Relaxed crystal structures

Pb3CdNb2O9 (Cm), relaxed in r2SCAN:
{"group": "Cm", "cell": {"a": 5.76, "b": 17.665, "c": 4.327, "beta": 90.33}, "sites": [["Pb", "2a", 0, 0, 0], ["Pb", "4b", 0.079, 0.349, 0.9918], ["Cd", "2a", 0.5353, 0, 0.4432], ["Nb", "4b", 0.0716, 0.1731, 0.4433], ["O", "2a", 0.6117, 0, 0.9273], ["O", "4b", 0.0614, 0.1744, 0.8639], ["O", "4b", 0.2791, 0.2608, 0.3537], ["O", "4b", 0.3279, 0.1066, 0.3746], ["O", "4b", 0.3567, 0.4106, 0.3453]]}

ZnSn3Nb2O9 (Cm), relaxed in r2SCAN:
{"group": "Cm", "cell": {"a": 5.485, "b": 16.431, "c": 4.791, "beta": 89.6}, "sites": [["Sn", "2a", 0, 0, 0], ["Sn", "4b", 0.0529, 0.3624, 1.0132], ["Zn", "2a", 0.538, 0, 0.4779], ["Nb", "4b", 0.0496, 0.1691, 0.4451], ["O", "2a", 0.6193, 0, 0.8684], ["O", "4b", 0.0264, 0.1611, 0.8142], ["O", "4b", 0.2556, 0.2609, 0.3469], ["O", "4b", 0.316, 0.0936, 0.3488], ["O", "4b", 0.322, 0.417, 0.2946]]}

ZnGe3Nb2O9 (Cm), relaxed in r2SCAN:
{"group": "Cm", "cell": {"a": 5.593, "b": 17.059, "c": 4.218, "beta": 90.46}, "sites": [["Ge", "2a", 0, 0, 0], ["Ge", "4b", 0.1381, 0.3714, 1.0275], ["Zn", "2a", 0.5098, 0, 0.4925], ["Nb", "4b", 0.1294, 0.1754, 0.411], ["O", "2a", 0.6607, 0, 0.8995], ["O", "4b", 0.1287, 0.1705, 0.8302], ["O", "4b", 0.3291, 0.2652, 0.3296], ["O", "4b", 0.4054, 0.1006, 0.3346], ["O", "4b", 0.404, 0.4167, 0.2844]]}

CdSn3Nb2O9 (Cm), relaxed in r2SCAN:
{"group": "Cm", "cell": {"a": 5.514, "b": 16.605, "c": 5.082, "beta": 87.39}, "sites": [["Sn", "2a", 0, 0, 0], ["Sn", "4b", 0.0598, 0.3609, 1.0213], ["Cd", "2a", 0.529, 0, 0.4948], ["Nb", "4b", 0.0363, 0.1709, 0.4356], ["O", "2a", 0.63, 0, 0.8957], ["O", "4b", 0.0016, 0.1593, 0.782], ["O", "4b", 0.2313, 0.2649, 0.3411], ["O", "4b", 0.3068, 0.1007, 0.3381], ["O", "4b", 0.3278, 0.4146, 0.2734]]}

Pb3HgNb2O9 (Cm), relaxed in r2SCAN:
{"group": "Cm", "cell": {"a": 5.848, "b": 18.237, "c": 4.195, "beta": 90.4}, "sites": [["Pb", "2a", 0, 0, 0], ["Pb", "4b", 0.1047, 0.3459, 0.981], ["Hg", "2a", 0.5126, 0, 0.4496], ["Nb", "4b", 0.088, 0.1753, 0.4291], ["O", "2a", 0.6169, 0, 0.937], ["O", "4b", 0.0746, 0.1793, 0.8653], ["O", "4b", 0.287, 0.2631, 0.3512], ["O", "4b", 0.3494, 0.115, 0.3722], ["O", "4b", 0.3836, 0.4084, 0.3383]]}
